Relaxed structures from a DFT study of atomic F adsorbed on fluorinated rutile GeO2(110), with 5.6 terminal F and 5.6 bridging F per nm²

They can include metastable forms and reference structures, such as a clean host or a free molecule. Learned potentials proposed many of the starting structures, and made any amorphous part.

A slab (F25Ge48O84, net moment 1 μB), relaxed in r2SCAN+rVV10 with the first 78 atoms held:
157
Lattice="10.6193 0 0 3.3333 10.0826 0 0 0 30" pbc="T T F"
F 0.001 0 5
F 2.326 1.68 5
F 4.652 3.361 5
F 6.977 5.042 5
F 9.302 6.722 5
F 11.627 8.402 5
F 6.473 0.841 5.663
F 8.798 2.521 5.663
F 11.123 4.201 5.662
F 2.83 5.882 5.662
F 5.155 7.562 5.662
F 7.481 9.243 5.663
Ge 0 0.001 6.717
Ge 2.326 1.681 6.717
Ge 4.651 3.361 6.717
Ge 6.977 5.042 6.717
Ge 9.302 6.722 6.717
Ge 11.627 8.403 6.717
O 8.725 0.173 6.83
O 4.22 1.508 6.831
O 11.05 1.853 6.83
O 6.546 3.189 6.831
O 2.756 3.534 6.83
O 8.871 4.869 6.831
O 5.082 5.214 6.83
O 11.197 6.55 6.83
O 7.407 6.895 6.83
O 2.903 8.23 6.83
O 9.733 8.575 6.83
O 5.228 9.91 6.83
Ge 5.31 0.001 6.934
Ge 7.635 1.681 6.933
Ge 9.961 3.361 6.933
Ge 1.667 5.042 6.933
Ge 3.992 6.722 6.933
Ge 6.318 8.403 6.933
O 6.473 0.841 8.081
O 8.798 2.521 8.082
O 11.123 4.201 8.081
O 2.829 5.882 8.081
O 5.155 7.562 8.081
O 7.48 9.243 8.081
O 0.001 0 8.687
O 2.326 1.681 8.687
O 4.651 3.361 8.687
O 6.977 5.042 8.687
O 9.302 6.722 8.687
O 11.628 8.402 8.687
Ge 1.163 0.841 9.883
Ge 3.489 2.521 9.883
Ge 5.814 4.201 9.883
Ge 8.139 5.882 9.883
Ge 10.465 7.562 9.883
Ge 12.79 9.243 9.883
O 8.341 0.704 9.957
Ge 6.473 0.841 10.008
O 4.604 0.977 9.957
O 10.666 2.385 9.957
Ge 8.798 2.521 10.009
O 6.93 2.657 9.957
O 2.373 4.065 9.957
Ge 11.123 4.201 10.009
O 9.255 4.338 9.958
O 4.698 5.745 9.957
Ge 2.83 5.882 10.008
O 11.581 6.018 9.957
O 7.023 7.426 9.957
Ge 5.155 7.562 10.008
O 3.287 7.699 9.958
O 9.349 9.106 9.957
Ge 7.481 9.243 10.008
O 5.612 9.379 9.957
O 0 0.001 11.112
O 2.326 1.681 11.112
O 4.651 3.361 11.112
O 6.976 5.042 11.112
O 9.302 6.722 11.112
O 11.627 8.403 11.112
O 2.816 5.9 11.848
O 6.462 0.855 11.883
O 8.796 2.538 11.884
O 11.119 4.221 11.896
O 5.138 7.573 11.895
O 7.466 9.251 11.884
Ge 10.614 0.018 12.993
O 8.746 0.151 13.017
Ge 2.325 1.692 12.988
O 11.083 1.834 13.015
Ge 4.646 3.368 12.992
O 2.787 3.506 13.019
Ge 6.966 5.046 12.988
O 5.1 5.177 13.018
O 11.155 6.598 13.049
Ge 9.286 6.733 12.994
O 7.414 6.857 13.014
O 2.869 8.285 13.047
Ge 11.619 8.414 12.993
O 9.747 8.548 13.016
O 4.19 1.548 13.063
Ge 7.64 1.686 13.109
O 6.518 3.229 13.063
Ge 9.969 3.373 13.119
O 8.838 4.911 13.066
Ge 12.293 5.073 13.116
Ge 3.961 6.725 13.112
Ge 6.305 8.399 13.118
O 5.199 9.954 13.065
Ge 8.637 10.08 13.109
O 6.479 0.832 14.302
O 8.821 2.52 14.305
O 11.173 4.194 14.327
O 2.854 5.853 14.271
O 5.145 7.513 14.327
O 7.475 9.22 14.305
O 10.593 0.089 14.903
O 2.297 1.757 14.929
O 4.631 3.389 14.934
O 6.912 5.093 14.93
O 9.222 6.776 14.903
O 11.592 8.451 14.894
Ge 10.457 7.561 16.048
Ge 12.79 9.251 16.048
Ge 1.142 0.883 16.079
O 4.582 0.98 16.118
Ge 3.518 2.466 16.071
O 6.933 2.679 16.119
Ge 5.856 4.156 16.072
O 9.209 4.402 16.137
Ge 8.105 5.913 16.08
O 11.478 6.096 16.13
O 3.243 7.816 16.127
O 5.564 9.443 16.135
O 8.38 0.688 16.172
O 10.718 2.43 16.216
O 6.962 7.391 16.216
O 9.354 9.063 16.173
Ge 6.49 0.816 16.259
Ge 8.824 2.545 16.278
Ge 11.107 4.333 16.264
Ge 5.039 7.617 16.261
Ge 7.45 9.225 16.277
O 2.49 4.013 16.483
O 4.71 5.618 16.491
F 10.624 0.078 17.341
F 4.775 3.188 17.336
F 9.22 6.741 17.342
F 11.587 8.464 17.307
F 2.357 1.62 17.353
F 7.024 4.993 17.354
Ge 3.286 5.243 17.556
F 6.454 0.865 17.975
F 8.785 2.564 17.996
F 11.131 4.357 18.003
F 4.998 7.615 18
F 7.443 9.268 17.995
F 2.385 6.511 18.187
F 3.768 4.559 19.026

A slab (F25Ge48O84, net moment 1 μB), relaxed in r2SCAN+rVV10 with the first 78 atoms held:
157
Lattice="10.6193 0 0 3.3333 10.0826 0 0 0 30" pbc="T T F"
F 0.001 0 5
F 2.326 1.68 5
F 4.652 3.361 5
F 6.977 5.042 5
F 9.302 6.722 5
F 11.627 8.402 5
F 6.473 0.841 5.663
F 8.798 2.521 5.663
F 11.123 4.201 5.662
F 2.83 5.882 5.662
F 5.155 7.562 5.662
F 7.481 9.243 5.663
Ge 0 0.001 6.717
Ge 2.326 1.681 6.717
Ge 4.651 3.361 6.717
Ge 6.977 5.042 6.717
Ge 9.302 6.722 6.717
Ge 11.627 8.403 6.717
O 8.725 0.173 6.83
O 4.22 1.508 6.831
O 11.05 1.853 6.83
O 6.546 3.189 6.831
O 2.756 3.534 6.83
O 8.871 4.869 6.831
O 5.082 5.214 6.83
O 11.197 6.55 6.83
O 7.407 6.895 6.83
O 2.903 8.23 6.83
O 9.733 8.575 6.83
O 5.228 9.91 6.83
Ge 5.31 0.001 6.934
Ge 7.635 1.681 6.933
Ge 9.961 3.361 6.933
Ge 1.667 5.042 6.933
Ge 3.992 6.722 6.933
Ge 6.318 8.403 6.933
O 6.473 0.841 8.081
O 8.798 2.521 8.082
O 11.123 4.201 8.081
O 2.829 5.882 8.081
O 5.155 7.562 8.081
O 7.48 9.243 8.081
O 0.001 0 8.687
O 2.326 1.681 8.687
O 4.651 3.361 8.687
O 6.977 5.042 8.687
O 9.302 6.722 8.687
O 11.628 8.402 8.687
Ge 1.163 0.841 9.883
Ge 3.489 2.521 9.883
Ge 5.814 4.201 9.883
Ge 8.139 5.882 9.883
Ge 10.465 7.562 9.883
Ge 12.79 9.243 9.883
O 8.341 0.704 9.957
Ge 6.473 0.841 10.008
O 4.604 0.977 9.957
O 10.666 2.385 9.957
Ge 8.798 2.521 10.009
O 6.93 2.657 9.957
O 2.373 4.065 9.957
Ge 11.123 4.201 10.009
O 9.255 4.338 9.958
O 4.698 5.745 9.957
Ge 2.83 5.882 10.008
O 11.581 6.018 9.957
O 7.023 7.426 9.957
Ge 5.155 7.562 10.008
O 3.287 7.699 9.958
O 9.349 9.106 9.957
Ge 7.481 9.243 10.008
O 5.612 9.379 9.957
O 0 0.001 11.112
O 2.326 1.681 11.112
O 4.651 3.361 11.112
O 6.976 5.042 11.112
O 9.302 6.722 11.112
O 11.627 8.403 11.112
O 6.472 0.841 11.885
O 8.797 2.522 11.885
O 11.123 4.202 11.884
O 2.828 5.883 11.885
O 5.154 7.563 11.884
O 7.48 9.244 11.885
Ge 0 0.001 12.988
O 8.751 0.137 13.038
O 4.194 1.545 13.042
Ge 2.326 1.681 12.989
O 11.077 1.817 13.038
O 6.519 3.225 13.04
Ge 4.651 3.362 12.99
O 2.783 3.498 13.039
O 8.844 4.906 13.04
Ge 6.975 5.042 12.989
O 5.107 5.179 13.036
O 11.17 6.586 13.041
Ge 9.301 6.723 12.988
O 7.433 6.859 13.036
O 2.876 8.267 13.04
Ge 11.627 8.403 12.988
O 9.758 8.539 13.038
O 5.202 9.947 13.04
Ge 5.31 0.001 13.113
Ge 7.635 1.681 13.112
Ge 9.96 3.362 13.112
Ge 1.667 5.042 13.113
Ge 3.991 6.722 13.11
Ge 6.318 8.403 13.111
O 6.473 0.84 14.308
O 8.798 2.52 14.307
O 11.125 4.2 14.307
O 2.832 5.881 14.309
O 5.156 7.561 14.307
O 7.48 9.241 14.309
O 10.618 0.003 14.913
O 2.325 1.683 14.915
O 4.649 3.369 14.917
O 6.97 5.047 14.912
O 9.295 6.728 14.912
O 11.625 8.406 14.913
Ge 1.161 0.844 16.062
Ge 3.488 2.524 16.063
Ge 5.814 4.204 16.069
Ge 8.139 5.881 16.06
Ge 10.462 7.564 16.06
Ge 12.788 9.246 16.061
O 8.366 0.67 16.166
O 4.577 1.015 16.163
O 10.692 2.35 16.166
O 6.902 2.695 16.162
O 2.398 4.032 16.168
O 9.23 4.374 16.156
O 4.724 5.716 16.181
O 11.549 6.056 16.154
O 7.043 7.39 16.176
O 3.261 7.738 16.16
O 9.373 9.072 16.167
O 5.583 9.415 16.166
Ge 6.471 0.843 16.278
Ge 8.797 2.523 16.276
Ge 11.122 4.204 16.276
Ge 2.824 5.886 16.277
Ge 5.153 7.563 16.267
Ge 7.479 9.245 16.279
F 10.618 0.002 17.332
F 2.325 1.681 17.332
F 4.65 3.362 17.334
F 6.995 5.035 17.324
F 9.301 6.722 17.329
F 11.628 8.402 17.33
F 6.47 0.844 17.994
F 8.796 2.526 17.992
F 11.118 4.207 17.992
F 2.8 5.905 17.991
F 5.135 7.602 18.002
F 7.476 9.248 17.995
F 5.322 5.834 19.297
